Relaxed crystal structures

Pr2RuZn4 (P4/nmm), relaxed in r2SCAN:
{"group": "P4/nmm", "origin": 2, "cell": {"a": 7.036, "c": 5.518}, "sites": [["Pr", "2a", 0.75, 0.25, 0], ["Pr", "2c", 0.25, 0.25, 0.2196], ["Ru", "2b", 0.75, 0.25, 0.5], ["Zn", "8j", 0.0674, 0.0674, 0.6889]]}

Pr2SnSb4 (Immm), relaxed in r2SCAN:
{"group": "Immm", "cell": {"a": 4.262, "b": 4.402, "c": 23.285}, "sites": [["Pr", "4i", 0, 0, 0.3614], ["Sn", "2b", 0, 0.5, 0.5], ["Sb", "4i", 0, 0, 0.094], ["Sb", "4j", 0.5, 0, 0.2492]]}

Pr4Sn3Sb8 (C2/m), no spin, relaxed in r2SCAN:
{"group": "C2/m", "cell": {"a": 23.201, "b": 4.251, "c": 9.043, "beta": 90.07}, "sites": [["Pr", "4i", 0.1408, 0, 0.1202], ["Pr", "4i", 0.1384, 0, 0.6296], ["Sb", "4i", 0.7517, 0, 0.1256], ["Sb", "4i", 0.7506, 0, 0.6246], ["Sb", "4i", 0.4115, 0, 0.1208], ["Sb", "4i", 0.4055, 0, 0.629], ["Sn", "2a", 0, 0, 0], ["Sn", "4i", 0.0086, 0, 0.3303]]}

Pr2NiSn4 (Pnma), relaxed in r2SCAN:
{"group": "Pnma", "cell": {"a": 17.268, "b": 4.513, "c": 9.074}, "sites": [["Pr", "4c", 0.8541, 0.25, 0.3867], ["Pr", "4c", 0.8524, 0.25, 0.8687], ["Ni", "4c", 0.0599, 0.25, 0.354], ["Sn", "4c", 0.2064, 0.25, 0.3705], ["Sn", "4c", 0.1816, 0.25, 0.8726], ["Sn", "4c", 0.4927, 0.25, 0.3909], ["Sn", "4c", 0.5075, 0.25, 0.8742]]}

Pr2CuSn4 (Pnma), relaxed in r2SCAN:
{"group": "Pnma", "cell": {"a": 17.995, "b": 4.457, "c": 9.042}, "sites": [["Pr", "4c", 0.8545, 0.25, 0.3855], ["Pr", "4c", 0.8547, 0.25, 0.8694], ["Cu", "4c", 0.0693, 0.25, 0.3579], ["Sn", "4c", 0.2113, 0.25, 0.3717], ["Sn", "4c", 0.1853, 0.25, 0.8729], ["Sn", "4c", 0.4919, 0.25, 0.3888], ["Sn", "4c", 0.5077, 0.25, 0.8693]]}

Pr2CuSn4 (Pnma), relaxed in PBEsol:
{"group": "Pnma", "cell": {"a": 17.473, "b": 4.446, "c": 8.959}, "sites": [["Pr", "4c", 0.8532, 0.25, 0.3886], ["Pr", "4c", 0.8534, 0.25, 0.8668], ["Cu", "4c", 0.0687, 0.25, 0.3615], ["Sn", "4c", 0.2136, 0.25, 0.3714], ["Sn", "4c", 0.178, 0.25, 0.8735], ["Sn", "4c", 0.4933, 0.25, 0.3894], ["Sn", "4c", 0.5087, 0.25, 0.8661]]}

Pr2RuCd4 (P4/nmm), relaxed in r2SCAN:
{"group": "P4/nmm", "origin": 2, "cell": {"a": 7.695, "c": 5.493}, "sites": [["Pr", "2a", 0.75, 0.25, 0], ["Pr", "2c", 0.25, 0.25, 0.2457], ["Ru", "2b", 0.75, 0.25, 0.5], ["Cd", "8j", 0.0591, 0.0591, 0.7244]]}

Pr2ZnSn4 (Pnma), relaxed in r2SCAN:
{"group": "Pnma", "cell": {"a": 18.202, "b": 4.476, "c": 9.155}, "sites": [["Pr", "4c", 0.8518, 0.25, 0.3857], ["Pr", "4c", 0.8557, 0.25, 0.8659], ["Zn", "4c", 0.0752, 0.25, 0.3682], ["Sn", "4c", 0.2178, 0.25, 0.3738], ["Sn", "4c", 0.1797, 0.25, 0.8746], ["Sn", "4c", 0.4924, 0.25, 0.388], ["Sn", "4c", 0.5097, 0.25, 0.8581]]}

Pr2MgSn4 (Pnma), relaxed in PBEsol:
{"group": "Pnma", "cell": {"a": 17.953, "b": 4.461, "c": 9.366}, "sites": [["Pr", "4c", 0.8455, 0.25, 0.3735], ["Pr", "4c", 0.8551, 0.25, 0.8595], ["Mg", "4c", 0.0641, 0.25, 0.394], ["Sn", "4c", 0.2163, 0.25, 0.381], ["Sn", "4c", 0.1787, 0.25, 0.886], ["Sn", "4c", 0.493, 0.25, 0.3918], ["Sn", "4c", 0.5218, 0.25, 0.8183]]}

Pr2ZnGe4 (Pnma), relaxed in PBEsol:
{"group": "Pnma", "cell": {"a": 17.03, "b": 4.083, "c": 8.507}, "sites": [["Pr", "4c", 0.851, 0.25, 0.3738], ["Pr", "4c", 0.8543, 0.25, 0.8696], ["Zn", "4c", 0.0695, 0.25, 0.3862], ["Ge", "4c", 0.214, 0.25, 0.3761], ["Ge", "4c", 0.1969, 0.25, 0.8786], ["Ge", "4c", 0.4943, 0.25, 0.3882], ["Ge", "4c", 0.5119, 0.25, 0.8322]]}

Pr2AlGe4 (Pnma), relaxed in PBEsol:
{"group": "Pnma", "cell": {"a": 16.836, "b": 4.047, "c": 8.814}, "sites": [["Pr", "4c", 0.847, 0.25, 0.3569], ["Pr", "4c", 0.8543, 0.25, 0.857], ["Al", "4c", 0.0576, 0.25, 0.4026], ["Ge", "4c", 0.2095, 0.25, 0.3899], ["Ge", "4c", 0.1961, 0.25, 0.8925], ["Ge", "4c", 0.4955, 0.25, 0.4004], ["Ge", "4c", 0.5189, 0.25, 0.8081]]}

Pr2CdSn4 (Pnma), relaxed in r2SCAN:
{"group": "Pnma", "cell": {"a": 18.58, "b": 4.486, "c": 9.433}, "sites": [["Pr", "4c", 0.8474, 0.25, 0.3745], ["Pr", "4c", 0.8559, 0.25, 0.8621], ["Cd", "4c", 0.0733, 0.25, 0.3903], ["Sn", "4c", 0.2209, 0.25, 0.3786], ["Sn", "4c", 0.1793, 0.25, 0.8838], ["Sn", "4c", 0.4925, 0.25, 0.3891], ["Sn", "4c", 0.5179, 0.25, 0.8267]]}

Pr2ZnGe4 (Pnma), relaxed in r2SCAN:
{"group": "Pnma", "cell": {"a": 17.428, "b": 4.074, "c": 8.647}, "sites": [["Pr", "4c", 0.851, 0.25, 0.3677], ["Pr", "4c", 0.856, 0.25, 0.8719], ["Zn", "4c", 0.0691, 0.25, 0.3936], ["Ge", "4c", 0.2107, 0.25, 0.3759], ["Ge", "4c", 0.2035, 0.25, 0.8802], ["Ge", "4c", 0.4943, 0.25, 0.3791], ["Ge", "4c", 0.5109, 0.25, 0.8293]]}
